Relaxed surfaces of LaYO3 (Ibca)

Miller indices refer to the conventional cell with roughly a = 11.0 Å, b = 11.0 Å, c = 11.0 Å. A slab's termination, or an adsorbate's site, needn't be the most stable one. Unless it was free, the lattice is the bulk crystal's, which may come from another functional.

A (111) slab (32 La, 96 O and 32 Y atoms), relaxed in r2SCAN:
160
Lattice="15.5301 0 0 7.7519 13.4833 0 0 0 27.424" pbc="T T F"
O 13.656 12.26 7.943
O 7.733 2.31 8.04
O 17.452 12.345 7.996
O 3.842 2.146 8.27
O 15.789 9.158 8.295
O 11.529 2.608 8.43
O 9.766 12.459 8.425
O 15.749 2.45 8.478
O 13.602 5.373 8.517
O 17.357 5.632 8.461
O 19.16 9.078 8.513
La 7.775 0.024 8.632
O 9.857 5.373 8.551
La 15.392 6.92 8.737
La 11.374 0.252 8.798
La 0.108 0.12 8.927
Y 13.615 3.172 8.895
Y 2.217 3.491 8.869
La 11.687 6.685 8.933
Y 13.956 10.327 8.926
La 11.858 13.348 8.944
Y 5.838 3.005 8.962
La 19.308 6.85 9.015
Y 9.451 3.26 9.107
Y 17.479 10.423 9.067
La 8.031 6.643 9.188
O 9.809 8.242 9.356
Y 21.021 9.954 9.407
Y 9.695 10.446 9.355
O 7.452 11.058 9.437
O 5.97 7.755 9.565
O 13.523 0.914 9.715
O 4.269 4.56 9.683
O 13.449 8.201 9.711
O 7.371 4.467 9.829
O 11.863 10.907 9.809
O 19.598 11.599 9.832
O 15.458 11.408 10.01
O 9.624 1.035 10.058
O 5.97 1.177 10.097
O 17.385 3.302 11.042
O 13.687 3.485 11.048
O 15.648 6.73 11.068
O 0.37 0.164 11.246
O 11.541 6.564 11.264
O 3.556 0.057 11.426
O 9.827 3.591 11.373
O 19.208 7.094 11.372
O 17.622 9.832 11.381
O 8.039 6.947 11.533
O 5.719 9.835 11.603
O 9.531 10.221 11.551
Y 13.85 1.305 11.903
Y 13.601 7.661 11.901
La 3.705 4.661 11.976
Y 5.847 7.6 11.97
Y 10.007 8.046 11.965
La 7.514 11.438 11.986
La 7.795 4.507 12.145
La 15.551 4.551 12.113
La 11.666 11.322 12.159
La 19.363 11.337 12.158
Y 5.6 0.978 12.287
Y 1.999 1.398 12.272
Y 9.69 1.421 12.257
La 11.835 4.395 12.266
Y 17.207 7.808 12.297
La 15.757 11.203 12.293
O 7.549 2.138 12.641
O 17.55 12.71 12.73
O 11.871 1.986 12.808
O 11.983 8.971 12.81
O 13.716 12.297 12.766
O 4.021 2.486 12.872
O 5.721 5.477 12.928
O 15.191 8.906 12.882
O 21.259 12.776 12.942
O 15.449 2.347 13.122
O 17.381 5.574 13.249
O 13.718 5.781 13.246
O 9.603 7.804 14.178
O 5.94 8.011 14.175
O 7.872 11.237 14.302
O 2.063 0.809 14.482
O 8.13 4.679 14.542
O 17.601 8.108 14.496
O 11.339 4.614 14.614
O 19.3 11.099 14.552
O 11.45 11.598 14.616
O 5.772 0.875 14.694
O 9.606 1.288 14.658
O 15.772 11.447 14.783
La 7.564 2.382 15.131
Y 6.114 5.777 15.127
Y 17.721 12.607 15.137
La 11.486 9.19 15.158
Y 13.631 12.164 15.167
Y 21.322 12.187 15.152
La 3.959 2.248 15.266
La 11.655 2.263 15.265
La 7.77 9.034 15.311
La 15.527 9.078 15.279
La 15.807 2.146 15.438
La 19.616 8.924 15.448
Y 13.314 5.539 15.459
Y 9.72 5.923 15.523
Y 17.474 5.985 15.454
Y 9.471 12.28 15.521
O 17.603 3.75 15.821
O 13.791 3.364 15.873
O 15.282 6.638 15.891
O 12.013 0.045 15.998
O 5.699 3.753 16.043
O 4.114 6.491 16.052
O 13.495 9.994 16.051
O 11.78 7.021 16.16
O 22.951 13.421 16.178
O 7.673 6.855 16.356
O 9.634 10.099 16.376
O 5.937 10.282 16.382
O 17.351 12.408 17.327
O 7.864 2.177 17.414
O 13.697 12.55 17.366
O 3.723 1.985 17.592
O 11.458 2.678 17.615
O 15.95 9.118 17.595
O 9.872 5.384 17.713
O 19.052 9.025 17.741
O 9.799 12.671 17.709
O 17.351 5.83 17.859
O 15.869 2.527 17.987
Y 2.3 3.631 18.017
Y 13.626 3.139 18.069
O 13.512 5.342 18.068
La 15.29 6.942 18.236
Y 13.871 10.325 18.317
Y 5.842 3.161 18.357
La 4.014 6.735 18.409
La 11.463 0.236 18.48
Y 9.366 3.258 18.498
La 11.635 6.9 18.491
Y 9.707 10.413 18.529
Y 17.483 10.58 18.462
La 23.213 13.465 18.496
Y 21.104 10.094 18.555
La 11.947 13.333 18.626
La 7.93 6.665 18.687
La 7.795 0.077 18.792
O 4.161 4.507 18.911
O 9.719 8.212 18.907
O 13.464 8.212 18.873
O 7.572 11.135 18.946
O 13.556 1.126 18.999
O 5.964 7.953 18.963
O 11.792 10.977 18.994
O 7.532 4.427 19.129
O 19.48 11.439 19.154
O 5.87 1.239 19.428
O 15.588 11.275 19.384
O 9.666 1.324 19.481

A (011) slab (16 La, 48 O and 16 Y atoms), relaxed in r2SCAN with the first 34 atoms held:
80
Lattice="9.5222 0 0 -3.2007 8.9681 0 0 0 29.8287" pbc="T T F"
O 0.756 4.295 11.943
O 7.127 0.372 12.014
La 9.504 0.013 12.074
La 3.142 4.497 12.074
O -0.843 8.622 12.135
O 5.528 4.699 12.206
Y 6.145 2.381 12.292
O 2.352 6.809 12.437
La 2.98 1.255 13.815
O -0.711 5.898 13.817
O 5.519 7.65 13.908
O 7.442 3.222 13.989
Y 0.168 3.665 14.02
Y 3.329 8.149 14.02
O 5.323 1.076 14.132
O 0.507 1.398 14.051
O 2.567 3.587 14.224
La 6.476 5.503 14.226
O 2.395 6.779 15.603
Y -3.051 8.862 15.749
O 2.541 0.092 15.834
O 5.176 4.379 15.906
O 7.451 0.145 16.026
La 6.314 2.262 15.966
La -0.048 6.746 15.966
O 0.564 4.431 16.098
Y 2.955 4.629 16.183
O 7.031 6.712 16.329
O 0.538 0.936 17.708
La 2.951 7.988 17.706
O 7.304 3.447 17.8
Y 2.937 0.858 17.912
O 2.598 3.125 17.881
Y 6.097 5.342 17.912
O 8.668 2.268 7.986
O 5.657 4.576 8.045
La 6.367 2.262 8.206
Y 3.474 4.326 8.224
O -1.324 8.667 8.212
O 1.328 4.915 8.334
La -0.11 6.805 8.258
O 7.032 0.028 8.43
Y 9.318 0.251 8.559
O 3.858 2.314 8.677
La -0.12 3.551 9.775
O 0.927 7.902 9.944
O 3.818 5.421 9.999
Y 2.942 0.853 10.078
Y 6.136 5.337 10.106
O -1.119 5.807 10.074
O 0.758 1.382 10.238
O 5.779 7.61 10.166
O 6.988 3.12 10.282
La 3.315 7.773 10.298
O 3.931 2.174 11.718
Y 0.158 6.607 11.876
O 5.166 1.32 17.934
La 0.146 3.249 18.048
O 3.898 5.818 18.015
O 0.593 7.596 18.122
Y 6.466 2.191 19.633
O 7.017 6.747 19.571
O 3.945 8.902 19.628
O 0.749 4.87 19.763
La 0.003 0.1 19.948
O 5.555 4.2 19.926
La 3.188 4.443 19.927
O 2.413 0.271 20.041
O 8.656 2.4 20.248
Y -0.218 6.91 20.15
O 3.75 6.08 21.395
Y 0.122 3.799 21.519
O 5.586 1.434 21.555
La 6.125 5.874 21.583
O 1.119 7.852 21.621
Y 3.339 8.191 21.576
O 2.141 2.966 21.654
La 3.459 1.003 21.948
O -1.095 5.525 21.857
O 5.58 8.138 21.943

A (101) slab (16 La, 48 O and 16 Y atoms), relaxed in r2SCAN with the first 33 atoms held:
80
Lattice="9.5222 0 0 3.1793 8.9757 0 0 0 29.7718" pbc="T T F"
La 6.13 1.323 11.95
La 2.959 5.811 11.95
O 8.871 7.968 11.947
O 8.473 0.958 11.952
O 4.258 7.828 12.088
O 3.657 1.189 12.191
Y 9.295 3.204 12.167
Y 9.266 6.548 13.646
O 6.868 6.763 13.612
O 1.069 2.151 13.742
O 3.906 4.46 13.653
La 6.292 4.446 13.894
La 12.643 8.934 13.894
O 11.515 6.742 14.046
Y 3.318 2.345 14.142
O 8.678 4.433 14.135
O 5.717 2.129 14.175
Y 3.289 5.689 15.621
O 8.928 7.704 15.596
O 8.326 1.065 15.7
O 3.714 0.925 15.84
La 9.626 3.082 15.838
La 6.454 7.57 15.838
O 4.111 7.935 15.835
O 2.439 3.634 15.976
Y 6.105 0.95 16.055
O 5.502 5.283 16.079
O 8.669 4.427 17.541
O 2.307 6.449 17.5
Y 12.427 8.782 17.534
O 5.545 2.523 17.63
La 3.102 2.192 17.782
La 9.453 6.68 17.782
O 2.554 3.151 7.976
O 5.087 5.72 7.99
Y 6.597 1.276 8.098
La 9.682 3.068 8.106
O 7.321 3.371 8.068
La 6.409 7.525 8.12
O 8.589 8.37 8.21
O 10.232 5.255 8.303
Y 2.989 5.282 8.442
O 8.596 0.8 8.457
Y 6.14 4.326 9.662
O 5.511 8.875 9.7
O 5.539 2.039 9.776
La 9.539 6.756 9.867
O 11.954 7.005 9.876
La 3.123 2.163 9.992
O 7.053 6.418 10.044
Y 0.146 0.078 10.267
O 10.268 2.418 10.284
O 3.918 4.427 10.255
O 7.083 3.644 11.689
Y 6.511 7.936 11.742
O 10.14 5.279 11.783
O 0.659 1.837 17.923
Y 6.493 4.6 18.03
O 10.22 8.961 18.027
O 7.069 6.894 18.085
Y 9.648 3.376 19.517
O 3.869 8.053 19.527
O 3.763 0.739 19.612
O 2.435 3.443 19.645
La 2.967 5.755 19.75
La 6.09 1.338 19.789
O 7.392 3.375 19.939
O 5.347 5.43 19.85
O 10.018 5.619 19.888
Y 6.147 7.643 20.09
O 10.208 8.778 21.233
Y 2.831 1.917 21.27
O 10.056 2.167 21.307
O 7.53 6.478 21.512
O 4.874 2.704 21.604
La 6.338 4.443 21.632
Y 9.727 6.79 21.642
La 3.157 8.882 21.627
O 5.428 8.859 21.833
O 2.388 6.588 21.87
